Relaxed structures from a DFT study of gaseous SeHCl; name: chlorohydridoselenium

They can include metastable forms and fragments. An ion may have rearranged or come apart. Learned potentials proposed many of the starting structures.

The neutral form of SeHCl (1 Cl, 1 H and 1 Se atoms, singlet), relaxed in ωB97X-D3(BJ):
3
pbc="F F F"
Se -0.478 0.505 -0.461
H -0.82 0.211 0.933
Cl 1.298 -0.716 -0.472

The cation of SeHCl (1 Cl, 1 H and 1 Se atoms, charge +1, doublet), relaxed in ωB97X-D3(BJ):
3
pbc="F F F"
Se -0.376 0.45 -0.545
H -0.888 0.312 0.839
Cl 1.264 -0.762 -0.294

The anion of SeHCl (1 Cl, 1 H and 1 Se atoms, charge -1, doublet), relaxed in ωB97X-D3(BJ):
3
pbc="F F F"
Se -0.578 0.689 -0.63
H -0.976 0.35 0.735
Cl 1.553 -1.039 -0.105
